Relaxed structures from a DFT study of interstitial O near the interface of HfO2/SiO2 on Si(001)

They can include metastable forms and reference structures, such as a clean host or a free molecule. Learned potentials proposed many of the starting structures, and made any amorphous part.

A periodic cell (H4Hf33O131Si122, charge +1, net moment 1 μB), relaxed in r2SCAN:
290
Lattice="10.8885 0 0 0 10.8885 0 1.0762 -0.3654 37.9438" pbc="T T T"
O 2.837 2.764 0.146
Si 4.023 3.882 0.248
O 8.306 8.139 0.197
Si 9.454 9.289 0.223
Si 1.997 7.066 0.337
Si 1.579 1.757 0.389
Si 4.097 9.413 0.384
Si 7.506 1.82 0.53
Si 7.193 6.988 0.462
Si 9.179 3.605 0.571
Si 0.235 8.169 1.519
Si 2.821 0.078 1.592
Si 5.666 2.806 1.622
Si 8.478 0.044 1.691
Si 3.021 5.488 1.701
Si 5.625 8.219 1.718
Si 0.089 2.789 1.836
Si 8.303 5.405 1.776
Si 4.264 1.41 2.944
Si 1.551 4.184 3.041
Si 9.775 6.82 2.967
Si 1.517 9.559 2.967
Si 7.027 9.597 3.015
Si 6.908 4.129 3.127
Si 4.329 6.834 3.101
Si 9.77 1.32 3.171
Si 5.625 0.062 4.358
Si 8.324 2.729 4.415
Si 2.919 2.766 4.358
Si 0.199 5.515 4.42
Si 2.898 8.222 4.366
Si 8.394 8.19 4.354
Si 0.245 -0.029 4.476
Si 5.629 5.492 4.513
Si 9.7 4.119 5.734
Si 4.272 9.587 5.725
Si 1.592 1.401 5.764
Si 6.976 1.382 5.77
Si 4.241 4.106 5.784
Si 1.553 6.875 5.756
Si 7.039 6.861 5.781
Si 9.725 9.521 5.78
Si 8.357 0.015 7.121
Si 2.944 0.051 7.146
Si 11.055 2.749 7.09
Si 5.628 2.751 7.129
Si 2.893 5.501 7.114
Si 8.371 5.47 7.149
Si 5.649 8.244 7.103
Si 11.082 8.184 7.158
Si 1.494 4.147 8.424
Si 4.276 6.875 8.44
Si 4.309 1.405 8.516
Si 9.715 1.382 8.481
Si 6.991 4.095 8.49
Si 9.716 6.832 8.519
Si 1.561 9.565 8.484
Si 7.013 9.565 8.505
Si 2.872 2.812 9.748
Si 5.642 5.525 9.791
Si 2.937 8.22 9.849
Si 5.686 0.044 9.889
Si 11.068 0.004 9.856
Si 8.342 2.72 9.871
Si 11.066 5.467 9.868
Si 8.353 8.188 9.897
Si 1.603 1.389 11.1
Si 4.096 4.329 11.064
Si 9.7 4.083 11.2
Si 6.991 6.799 11.241
Si 1.502 6.906 11.184
Si 4.365 9.532 11.208
Si 7.092 1.302 11.313
Si 9.708 9.545 11.281
O 4.838 3.438 12.194
Si 3.03 0.094 12.463
Si 11.085 2.658 12.453
Si 8.352 5.425 12.61
Si 2.863 5.626 12.55
Si 11.084 8.2 12.615
Si 8.364 -0.071 12.743
Si 5.685 8.168 12.653
Si 5.918 2.488 12.95
Si 1.6 4.03 13.691
Si 1.718 9.581 13.767
Si 9.837 1.302 13.945
Si 9.767 6.764 13.964
Si 4.259 6.862 14.029
Si 4.372 1.168 14.11
Si 7.159 4.066 14.163
Si 7.023 9.435 14.188
Si 2.694 2.508 15.088
Si 11.049 5.163 15.113
Si 0.612 0.167 15.186
Si 8.878 2.945 15.294
Si 5.864 5.71 15.332
Si 3.283 8.673 15.27
Si 5.12 10.241 15.383
Si 8.263 7.802 15.483
O 1.594 1.405 15.592
O 10.026 4.028 15.768
O 7.045 6.755 15.756
H 0.958 5.842 16.159
O 3.056 3.358 16.417
O 8.303 2.141 16.59
O 11.245 10.24 16.582
O 5.103 5.401 16.733
O 2.465 8.562 16.712
H 5.419 10.623 16.792
O 8.914 8.072 16.966
Si 1.298 9.332 17.572
O 6.534 3.565 17.818
Si 2.615 3.37 17.981
O 10.062 5.906 17.981
Si 7.9 2.72 18.054
O 1.103 3.982 18.122
Si 5.348 4.627 18.129
Si 9.787 7.487 18.221
O 11.21 8.253 18.265
O 2.695 1.867 18.54
O 9.252 3.482 18.56
O 3.875 4.164 18.655
Si 10.534 4.507 18.683
O 2.011 10.235 18.703
O 7.416 1.541 19.017
O 5.986 5.547 19.292
Si 2.098 0.746 19.529
O 8.992 7.714 19.639
O 0.594 1.263 19.881
O 6.676 10.075 19.987
O 10.751 4.794 20.244
Si 7.544 0.545 20.273
O 9.147 0.269 20.403
Si 6.402 5.187 20.821
O 2.964 0.586 20.874
Si 10.406 1.035 21.043
O 7.843 4.529 21.093
Si 9.201 7.99 21.233
Hf 6.003 8.809 21.327
O 5.293 4.158 21.442
O 6.393 6.667 21.505
O 10.377 8.956 21.563
O 7.112 1.192 21.676
O 3.261 5.758 21.66
Hf 9.729 4.469 21.842
O 10.047 2.423 21.88
O 4.15 8.233 21.869
O 9.33 6.586 22.092
O 1.554 7.697 22.143
O 7.866 8.578 22.061
O 2.861 3.142 22.167
Si 3.896 4.367 22.195
O 11.044 0.28 22.329
Si 3.019 7.187 22.364
O 5.388 10.288 22.584
Hf 3.163 1.037 22.795
Hf 0.696 9.233 23.115
O 11.3 4.818 23.15
Hf 7.587 6.645 23.338
O 2.585 9.958 23.284
Hf 6.586 0.848 23.556
O 4.915 1.966 23.59
O 1.596 1.814 23.729
O 6.475 5.016 23.818
O 3.844 4.604 23.851
Hf 10.441 1.541 23.95
O 8.417 1.992 24.009
O 8.866 4.868 23.951
O 3.35 7.212 24.04
O 5.881 7.625 24.031
Hf 4.436 9.198 24.129
Hf 1.851 3.829 24.175
Hf 10.434 6.037 24.735
O 11.466 7.831 24.653
O 10.635 10.605 24.727
O 8.733 7.459 24.79
O 6.219 10.146 24.9
Hf 7.509 3.612 25.011
Hf 5.042 5.93 24.98
O 3.718 0.342 25.051
O 11.003 3.073 25.254
O 1.382 5.482 25.47
O 6.589 1.673 25.555
Hf 4.546 2.208 25.723
O 2.719 3.012 25.9
O 5.591 4.017 25.927
Hf 2.156 7.321 26.006
O 3.715 8.776 26.029
O 6.698 6.278 26.319
O 3.761 6.028 26.505
O 8.601 9.774 26.522
O 9.79 5.997 26.608
Hf 6.818 -0.244 26.764
O 1.452 0.78 26.845
Hf 8.296 7.592 26.783
Hf 10.52 10.426 26.781
O 7.996 3.762 26.905
O 1.277 9.123 26.862
Hf 3.017 10.48 26.897
O 9.921 1.458 27.03
Hf 0.934 2.719 27.152
O 4.688 0.893 27.351
O 6.496 8.814 27.557
Hf 6.506 4.92 27.886
O 9.971 7.947 28.017
O 1.94 6.905 28.066
O 7.263 1.133 28.197
O 10.387 3.916 28.202
O 2.236 3.793 28.317
Hf 8.872 2.499 28.372
O 4.899 3.669 28.445
Hf 3.374 5.474 28.485
O 8.02 6.175 28.545
Hf 9.952 5.857 28.744
O 5.219 6.389 28.846
O 2.767 9.722 28.857
O 10.615 10.337 28.867
Hf 0.832 8.516 28.966
Hf 5.591 1.882 29.196
O 0.918 1.869 29.345
O 7.291 3.473 29.399
Hf 5.76 8.328 29.383
O 5.399 10.483 29.652
O 3.722 1.509 29.897
O 11.064 6.943 30.111
Hf 2.349 2.972 30.194
O 9.271 1.886 30.272
O 2.898 5.118 30.376
O 7.375 8.208 30.364
Hf 3.595 10.364 30.51
Hf 10.891 0.494 30.576
O 9.527 4.67 30.736
O 4.395 8.472 30.886
O 0.922 9.368 30.877
O 5.845 2.502 31.233
Hf 7.92 3.248 31.383
O 1.936 0.865 31.602
O 1.047 3.695 31.649
Si 7.702 8.411 31.932
Si 10.569 4.511 31.95
O 3.494 3.386 32.066
O 7.064 4.931 32.069
Hf 11.155 7.871 32.117
O 9.163 7.85 32.203
O 9.873 0.094 32.272
O 2.385 7.218 32.253
O 7.45 9.958 32.308
Hf 2.505 5.191 32.444
Si 4.822 2.602 32.501
O 7.803 1.717 32.632
O 11.226 5.821 32.618
O 3.204 9.844 32.696
O 6.492 7.595 32.75
Si 8.4 0.252 32.91
O 4.25 1.126 32.895
O 4.713 5.948 32.939
Hf 4.048 7.96 32.941
Si 2.737 0.48 32.985
O 9.752 3.6 33.059
Si 6.363 5.943 33.078
O 5.432 3.323 33.835
O 11.194 8.724 33.916
O 1.913 0.784 34.309
O 2.421 5.203 34.415
O 8.252 0.072 34.539
O 7.173 5.841 34.498
Si 9.969 3.449 34.712
O 3.406 7.628 34.811
O 11.493 2.893 35.067
O 9.247 7.475 35.239
O 3.474 2.547 35.333
O 8.777 2.523 35.259
O 9.627 4.921 35.279
Si 10.747 8.144 35.338
Si 1.94 1.967 35.422
Si 5.099 2.806 35.353
Si 8.474 6.067 35.45
Si 2.429 6.464 35.418
Si 7.798 1.253 35.537
O 6.185 1.583 35.524
O 11.814 6.996 35.739
O 5.421 3.823 36.598
O 10.789 9.239 36.581
O 1.843 1.284 36.897
O 2.861 5.897 36.892
O 8.14 0.789 37.046
O 7.852 6.006 36.958
H 5.82 9.619 37.118
H 10.758 3.677 37.198
O 4.088 7.911 37.871

A periodic cell (H4Hf33O131Si122), relaxed in r2SCAN:
290
Lattice="10.8885 0 0 0 10.8885 0 1.0762 -0.3654 37.9438" pbc="T T T"
O 2.886 2.715 0.114
O 8.346 8.098 0.173
Si 9.487 9.258 0.239
Si 4.063 3.844 0.259
Si 1.62 1.724 0.394
Si 2.031 7.038 0.351
Si 4.132 9.374 0.39
Si 7.54 1.788 0.541
Si 7.226 6.96 0.473
Si 9.213 3.568 0.578
Si 0.271 8.139 1.516
Si 2.854 0.038 1.585
Si 5.705 2.769 1.625
Si 8.515 0.009 1.687
Si 3.063 5.452 1.687
Si 5.661 8.184 1.719
Si 0.133 2.756 1.83
Si 8.337 5.372 1.77
Si 4.305 1.362 2.946
Si 1.603 4.146 3.037
Si 9.816 6.782 2.968
Si 1.559 9.519 2.974
Si 7.068 9.559 3.017
Si 6.959 4.087 3.132
Si 4.372 6.788 3.102
Si 9.817 1.28 3.166
Si 2.964 2.723 4.346
Si 8.436 8.154 4.342
Si 5.662 0.009 4.352
Si 8.383 2.69 4.412
Si 0.26 5.48 4.4
Si 2.94 8.171 4.358
Si 5.676 5.45 4.506
Si 0.287 10.824 4.472
Si 9.792 4.074 5.724
Si 4.32 9.518 5.727
Si 7.014 1.341 5.751
Si 1.645 1.357 5.764
Si 4.281 4.066 5.776
Si 1.593 6.836 5.763
Si 7.091 6.818 5.774
Si 9.764 9.484 5.776
Si 2.986 -0.015 7.122
Si 8.389 -0.021 7.097
Si 0.254 2.716 7.107
Si 5.671 2.708 7.102
Si 8.466 5.438 7.1
Si 2.935 5.457 7.109
Si 5.689 8.168 7.111
Si 0.231 8.149 7.153
Si 9.762 1.34 8.45
Si 7.096 4.05 8.405
Si 4.351 1.339 8.48
Si 1.589 4.11 8.478
Si 4.321 6.785 8.469
Si 9.765 6.794 8.526
Si 1.607 9.513 8.488
Si 7.053 9.518 8.484
Si 5.76 5.414 9.736
Si 5.719 -0.009 9.848
Si 11.088 -0.035 9.825
Si 2.977 2.734 9.781
Si 8.393 2.682 9.819
Si 11.116 5.435 9.883
Si 2.98 8.161 9.854
Si 8.375 8.155 9.883
Si 1.574 1.386 11.076
Si 4.571 3.906 11.067
Si 7.119 1.273 11.248
Si 9.682 4.086 11.183
Si 6.967 6.8 11.221
Si 1.541 6.875 11.222
Si 4.357 9.538 11.198
Si 9.722 9.529 11.265
O 3.985 4.951 12.167
Si 2.968 0.09 12.407
Si 11.057 2.675 12.43
Si 5.789 2.622 12.595
Si 8.328 5.459 12.568
Si 5.638 8.176 12.65
Si 11.098 8.204 12.611
Si 8.37 -0.074 12.712
Si 2.754 5.757 12.86
Si 1.426 4.082 13.783
Si 1.662 9.646 13.782
Si 4.281 1.365 13.896
Si 9.77 1.364 13.94
Si 9.694 6.838 13.933
Si 6.961 4.131 13.996
Si 4.18 7.073 14.192
Si 6.968 9.495 14.163
Si 2.622 2.57 15.064
Si 10.836 5.202 15.13
Si 0.545 0.234 15.183
Si 8.652 2.992 15.197
Si 5.787 5.782 15.311
Si 3.282 8.926 15.321
Si 5.108 10.518 15.271
Si 8.195 7.852 15.465
O 1.602 1.408 15.608
O 9.725 4.128 15.737
O 7.043 6.733 15.749
H 0.754 5.839 16.193
O 3.059 3.36 16.416
O 8.112 2.192 16.518
H 5.45 0.115 16.638
O 11.166 10.313 16.591
O 5.086 5.41 16.734
O 2.476 8.753 16.766
O 8.861 8.098 16.957
Si 1.228 9.422 17.581
O 6.438 3.559 17.924
Si 7.823 2.726 18.02
Si 2.566 3.408 17.958
O 9.993 5.929 18.016
O 1.035 3.994 18.064
Si 5.282 4.666 18.143
Si 9.742 7.521 18.203
O 11.173 8.276 18.223
O 9.193 3.476 18.506
O 2.655 1.919 18.563
O 3.79 4.239 18.657
Si 10.469 4.502 18.65
O 1.872 10.303 18.771
O 7.419 1.509 18.978
O 5.919 5.6 19.304
Si 2.037 0.82 19.556
O 8.966 7.767 19.637
O 11.442 1.382 19.931
O 6.662 10.084 19.994
O 10.709 4.741 20.221
Si 7.523 0.561 20.265
O 9.126 0.291 20.434
Si 6.371 5.212 20.814
O 2.921 0.633 20.889
Si 10.369 1.078 21.074
O 7.816 4.556 21.082
Si 9.178 8.018 21.23
Hf 5.985 8.821 21.326
O 5.269 4.177 21.445
O 6.37 6.685 21.517
O 10.352 8.978 21.582
O 7.075 1.222 21.661
O 3.239 5.781 21.667
Hf 9.703 4.493 21.835
O 9.997 2.447 21.934
O 4.13 8.255 21.885
O 9.308 6.606 22.081
O 7.844 8.596 22.07
O 2.834 3.17 22.184
Si 3.874 4.391 22.2
O 1.532 7.719 22.153
O 11.021 0.307 22.344
Si 2.996 7.208 22.372
O 5.372 10.304 22.583
Hf 3.137 1.06 22.805
O 11.28 4.842 23.149
Hf 0.675 9.257 23.125
Hf 7.57 6.66 23.339
O 2.566 9.979 23.291
Hf 6.564 0.868 23.547
O 4.893 1.986 23.594
O 1.572 1.833 23.743
O 6.457 5.031 23.82
O 3.826 4.629 23.857
Hf 10.417 1.56 23.973
O 8.391 1.998 24.023
O 8.846 4.886 23.955
O 3.33 7.232 24.048
O 5.865 7.639 24.041
Hf 4.421 9.216 24.128
Hf 1.832 3.85 24.176
Hf 10.418 6.052 24.737
O 11.449 7.848 24.661
O 10.621 10.615 24.736
O 8.72 7.473 24.792
O 6.208 10.163 24.895
Hf 7.489 3.627 25.014
Hf 5.029 5.946 24.985
O 3.705 0.356 25.058
O 10.985 3.1 25.263
O 1.368 5.501 25.471
O 6.565 1.687 25.558
Hf 4.531 2.219 25.731
O 2.704 3.029 25.9
O 5.576 4.031 25.93
Hf 2.144 7.336 26.008
O 3.705 8.791 26.032
O 6.691 6.285 26.323
O 3.748 6.042 26.508
O 8.59 9.784 26.526
O 9.778 6.009 26.612
Hf 6.805 -0.234 26.76
O 1.443 0.79 26.845
Hf 8.286 7.601 26.787
Hf 10.509 10.433 26.789
O 7.986 3.77 26.906
O 1.268 9.134 26.868
Hf 3.008 10.489 26.906
O 9.913 1.466 27.026
Hf 0.928 2.73 27.156
O 4.679 0.899 27.356
O 6.484 8.824 27.555
Hf 6.499 4.926 27.891
O 9.961 7.958 28.023
O 1.935 6.919 28.07
O 7.259 1.141 28.193
O 10.379 3.925 28.202
O 2.231 3.805 28.317
Hf 8.866 2.506 28.374
O 4.896 3.672 28.447
Hf 3.366 5.486 28.489
O 8.011 6.183 28.55
Hf 9.943 5.865 28.75
O 5.214 6.396 28.845
O 2.76 9.733 28.865
O 10.61 10.347 28.872
Hf 0.823 8.523 28.974
Hf 5.59 1.888 29.201
O 0.919 1.878 29.343
O 7.291 3.48 29.401
Hf 5.758 8.335 29.386
O 5.402 10.49 29.656
O 3.721 1.514 29.895
O 11.061 6.944 30.11
Hf 2.352 2.979 30.194
O 9.272 1.891 30.268
O 2.902 5.12 30.377
O 7.374 8.208 30.365
Hf 3.599 10.37 30.517
Hf 10.894 0.5 30.58
O 9.53 4.673 30.737
O 4.395 8.476 30.883
O 0.913 9.369 30.881
O 5.846 2.506 31.231
Hf 7.922 3.251 31.39
O 1.937 0.862 31.6
O 1.05 3.695 31.646
Si 7.704 8.409 31.933
Si 10.571 4.509 31.953
O 3.497 3.385 32.065
O 7.067 4.935 32.067
Hf 11.158 7.872 32.131
O 9.166 7.85 32.197
O 9.875 0.098 32.268
O 2.389 7.216 32.252
O 7.454 9.958 32.3
Si 4.826 2.6 32.505
Hf 2.508 5.189 32.453
O 7.801 1.712 32.623
O 11.23 5.819 32.618
O 3.202 9.84 32.693
O 6.495 7.596 32.753
Si 8.401 0.251 32.911
O 4.253 1.117 32.874
O 4.72 5.947 32.938
Si 2.739 0.477 32.986
Hf 4.05 7.956 32.952
O 9.756 3.593 33.055
Si 6.37 5.942 33.086
O 5.442 3.313 33.836
O 11.196 8.721 33.921
O 1.92 0.777 34.309
O 2.433 5.198 34.414
O 8.26 0.064 34.534
O 7.183 5.836 34.498
Si 9.98 3.437 34.716
O 3.408 7.619 34.809
O 11.506 2.883 35.056
O 8.786 2.509 35.246
O 9.255 7.466 35.229
O 3.487 2.54 35.315
O 9.637 4.912 35.269
Si 10.753 8.136 35.35
Si 1.955 1.958 35.431
Si 5.115 2.793 35.362
Si 2.437 6.452 35.431
Si 7.811 1.238 35.547
O 6.197 1.563 35.512
Si 8.484 6.058 35.459
O 11.818 6.977 35.722
O 5.45 3.804 36.599
O 10.811 9.223 36.587
O 1.87 1.267 36.895
O 2.871 5.881 36.892
O 8.165 0.773 37.044
O 7.868 5.988 36.961
H 5.86 9.58 37.124
H 10.777 3.629 37.195
O 4.129 7.871 37.855

A periodic cell (H4Hf33O131Si122, charge -2), relaxed in r2SCAN:
290
Lattice="10.8885 0 0 0 10.8885 0 1.0762 -0.3654 37.9438" pbc="T T T"
O 2.861 2.733 0.079
O 8.329 8.109 0.134
Si 4.041 3.857 0.275
Si 9.468 9.27 0.25
Si 1.605 1.737 0.406
Si 2.012 7.053 0.368
Si 4.107 9.383 0.394
Si 7.21 6.976 0.483
Si 7.518 1.801 0.553
Si 9.185 3.577 0.577
Si 0.251 8.152 1.528
Si 2.835 0.049 1.592
Si 5.684 2.783 1.633
Si 8.491 0.024 1.695
Si 3.038 5.467 1.706
Si 5.638 8.199 1.722
Si 0.108 2.771 1.829
Si 8.318 5.384 1.772
Si 4.283 1.378 2.952
Si 1.563 4.162 3.05
Si 9.792 6.791 2.975
Si 1.54 9.535 2.99
Si 7.039 9.581 3.024
Si 6.933 4.109 3.143
Si 4.353 6.808 3.119
Si 9.797 1.296 3.178
Si 2.937 2.74 4.341
Si 8.41 8.169 4.333
Si 5.635 0.029 4.37
Si 8.358 2.709 4.421
Si 0.224 5.497 4.427
Si 2.921 8.192 4.385
Si 5.653 5.472 4.53
Si 0.267 10.839 4.489
Si 1.64 1.376 5.769
Si 6.99 1.366 5.764
Si 4.236 4.084 5.781
Si 9.741 4.096 5.758
Si 1.575 6.847 5.784
Si 7.066 6.865 5.785
Si 4.294 9.548 5.766
Si 9.743 9.474 5.773
Si 8.36 -0.036 7.075
Si 0.255 2.742 7.096
Si 5.617 2.727 7.104
Si 2.901 5.461 7.145
Si 8.411 5.489 7.129
Si 5.679 8.21 7.149
Si 2.975 0.033 7.172
Si 11.09 8.144 7.175
Si 9.756 1.332 8.367
Si 6.984 4.12 8.398
Si 1.522 4.143 8.528
Si 4.298 6.811 8.489
Si 1.579 9.528 8.497
Si 7.011 9.594 8.536
Si 4.367 1.364 8.553
Si 9.775 6.767 8.576
Si 8.353 2.699 9.606
Si 11.054 -0.013 9.818
Si 2.962 2.788 9.803
Si 5.661 5.441 9.854
Si 2.955 8.178 9.87
Si 8.375 8.183 9.85
Si 5.811 0.139 9.985
Si 10.987 5.328 10.014
Si 1.598 1.369 11.055
Si 4.393 9.564 11.149
Si 1.555 6.797 11.181
Si 6.991 6.842 11.211
Si 4.291 4.114 11.263
Si 9.708 9.525 11.264
Si 9.427 3.807 11.38
Si 7.271 1.628 11.454
O 8.341 2.743 12.277
Si 2.978 0.056 12.38
Si 11.137 2.624 12.444
Si 2.96 5.542 12.591
Si 8.319 5.522 12.595
Si 5.668 8.195 12.608
Si 11.131 8.178 12.569
Si 8.349 -0.082 12.717
Si 5.6 2.755 12.681
Si 1.558 4.044 13.714
Si 1.666 9.623 13.757
Si 4.242 1.306 13.923
Si 9.808 1.303 13.943
Si 9.731 6.848 13.934
Si 6.977 4.148 14.035
Si 4.268 6.925 14.04
Si 7.005 9.462 14.149
Si 10.925 5.18 15.044
Si 2.615 2.504 15.08
Si 0.554 0.201 15.2
Si 8.718 2.974 15.154
Si 3.288 8.772 15.204
Si 5.096 10.403 15.22
Si 5.86 5.775 15.332
Si 8.23 7.848 15.471
O 1.566 1.403 15.699
O 9.837 4.09 15.69
O 7.059 6.775 15.854
H 0.822 5.798 16.143
O 3.093 3.322 16.424
O 8.172 2.218 16.525
H 5.359 -0.059 16.63
O 11.223 10.241 16.613
O 2.521 8.638 16.706
O 5.084 5.455 16.758
O 8.921 8.121 16.974
Si 1.315 9.342 17.54
Si 7.86 2.744 18.001
Si 2.607 3.379 17.952
O 6.476 3.585 17.956
O 10.036 5.92 18.009
O 1.078 3.963 18.098
Si 5.296 4.677 18.13
Si 9.805 7.516 18.183
O 11.252 8.236 18.264
O 9.224 3.481 18.544
O 2.702 1.9 18.593
Si 10.51 4.497 18.626
O 3.823 4.213 18.673
O 1.991 10.233 18.734
O 7.461 1.526 18.981
O 5.917 5.606 19.323
Si 2.082 0.752 19.513
O 9.023 7.741 19.641
O 0.58 1.279 19.893
O 6.677 10.089 19.993
O 10.737 4.754 20.215
Si 7.54 0.569 20.251
O 9.13 0.264 20.47
Si 6.376 5.194 20.811
O 2.935 0.593 20.887
Si 10.405 1.041 21.051
O 7.826 4.555 21.111
Si 9.204 7.992 21.224
Hf 6.007 8.799 21.29
O 5.287 4.153 21.46
O 6.367 6.661 21.538
O 10.353 8.967 21.625
O 7.075 1.228 21.651
O 3.255 5.767 21.673
Hf 9.729 4.476 21.8
O 10.043 2.424 21.907
O 4.156 8.242 21.914
O 9.338 6.588 22.099
O 7.852 8.561 22.052
O 2.838 3.157 22.181
Si 3.887 4.371 22.196
O 1.553 7.708 22.158
O 11.069 0.295 22.338
Si 3.015 7.193 22.378
O 5.417 10.269 22.574
Hf 3.139 1.042 22.78
Hf 0.697 9.248 23.131
O 11.289 4.82 23.15
Hf 7.582 6.628 23.325
O 2.594 9.964 23.299
Hf 6.58 0.856 23.525
O 4.9 1.958 23.58
O 1.592 1.823 23.75
O 6.467 5.004 23.831
Hf 10.437 1.552 23.947
O 3.84 4.603 23.858
O 8.41 1.986 24.011
O 8.858 4.871 23.967
O 3.343 7.208 24.055
O 5.883 7.61 24.063
Hf 4.451 9.191 24.116
Hf 1.844 3.836 24.174
Hf 10.427 6.044 24.724
O 11.462 7.84 24.666
O 10.631 10.613 24.732
O 8.724 7.46 24.788
O 6.222 10.152 24.892
Hf 7.508 3.611 25.013
Hf 5.04 5.925 24.989
O 3.72 0.344 25.068
O 10.996 3.078 25.262
O 6.579 1.676 25.545
O 1.375 5.489 25.468
Hf 4.541 2.203 25.713
O 2.717 3.018 25.904
O 5.59 4.014 25.944
Hf 2.157 7.324 26.007
O 3.716 8.778 26.027
O 6.698 6.278 26.333
O 3.757 6.027 26.51
O 8.603 9.776 26.523
O 9.789 6.005 26.605
Hf 6.82 -0.234 26.75
O 1.456 0.779 26.847
Hf 8.297 7.59 26.778
Hf 10.523 10.426 26.785
O 7.997 3.763 26.908
O 1.282 9.127 26.868
Hf 3.024 10.479 26.9
O 9.923 1.456 27.036
Hf 0.94 2.719 27.154
O 4.692 0.901 27.354
O 6.486 8.831 27.553
Hf 6.509 4.919 27.894
O 9.973 7.953 28.016
O 1.948 6.914 28.07
O 7.266 1.141 28.191
O 10.391 3.92 28.197
O 2.236 3.801 28.316
Hf 8.877 2.502 28.377
O 4.901 3.683 28.466
Hf 3.38 5.477 28.494
O 8.024 6.176 28.549
Hf 9.956 5.86 28.745
O 5.223 6.399 28.847
O 2.774 9.729 28.867
O 10.619 10.34 28.87
Hf 0.834 8.517 28.974
Hf 5.595 1.885 29.204
O 0.924 1.873 29.34
O 7.299 3.475 29.402
Hf 5.756 8.34 29.383
O 5.41 10.502 29.665
O 3.722 1.516 29.887
O 11.071 6.939 30.102
Hf 2.353 2.979 30.196
O 9.282 1.889 30.268
O 2.9 5.119 30.377
O 7.373 8.208 30.356
Hf 3.604 10.375 30.522
Hf 10.898 0.495 30.581
O 9.536 4.674 30.726
O 4.398 8.481 30.881
O 0.915 9.365 30.88
O 5.843 2.512 31.23
Hf 7.926 3.253 31.395
O 1.939 0.86 31.594
O 1.047 3.69 31.645
Si 10.569 4.508 31.95
Si 7.706 8.403 31.926
O 3.495 3.383 32.062
O 7.064 4.937 32.057
Hf 11.162 7.873 32.141
O 2.389 7.215 32.247
O 9.168 7.84 32.176
O 9.874 0.096 32.265
O 7.46 9.951 32.295
Si 4.825 2.602 32.508
Hf 2.508 5.187 32.462
O 7.797 1.702 32.602
O 11.231 5.818 32.612
O 6.495 7.593 32.743
O 3.199 9.839 32.689
Si 8.401 0.247 32.913
O 4.253 1.112 32.855
O 4.718 5.948 32.93
Si 2.737 0.478 32.987
O 9.742 3.597 33.043
Hf 4.047 7.955 32.959
Si 6.368 5.939 33.085
O 5.438 3.316 33.834
O 11.178 8.733 33.915
O 1.912 0.779 34.3
O 2.436 5.207 34.412
O 8.247 0.068 34.529
O 7.178 5.837 34.491
Si 9.969 3.44 34.717
O 3.402 7.621 34.8
O 11.498 2.884 35.029
O 8.765 2.512 35.218
O 9.244 7.471 35.203
O 3.475 2.544 35.283
O 9.626 4.92 35.25
Si 1.946 1.96 35.434
Si 5.103 2.8 35.372
Si 2.429 6.457 35.444
Si 10.737 8.148 35.354
O 6.183 1.564 35.494
Si 8.475 6.066 35.467
Si 7.797 1.242 35.553
O 11.804 6.979 35.686
O 5.437 3.813 36.596
O 10.804 9.229 36.581
O 1.859 1.272 36.887
O 2.851 5.893 36.896
O 8.155 0.784 37.039
O 7.856 5.999 36.956
H 5.827 9.587 37.118
H 10.727 3.619 37.177
O 4.105 7.881 37.836
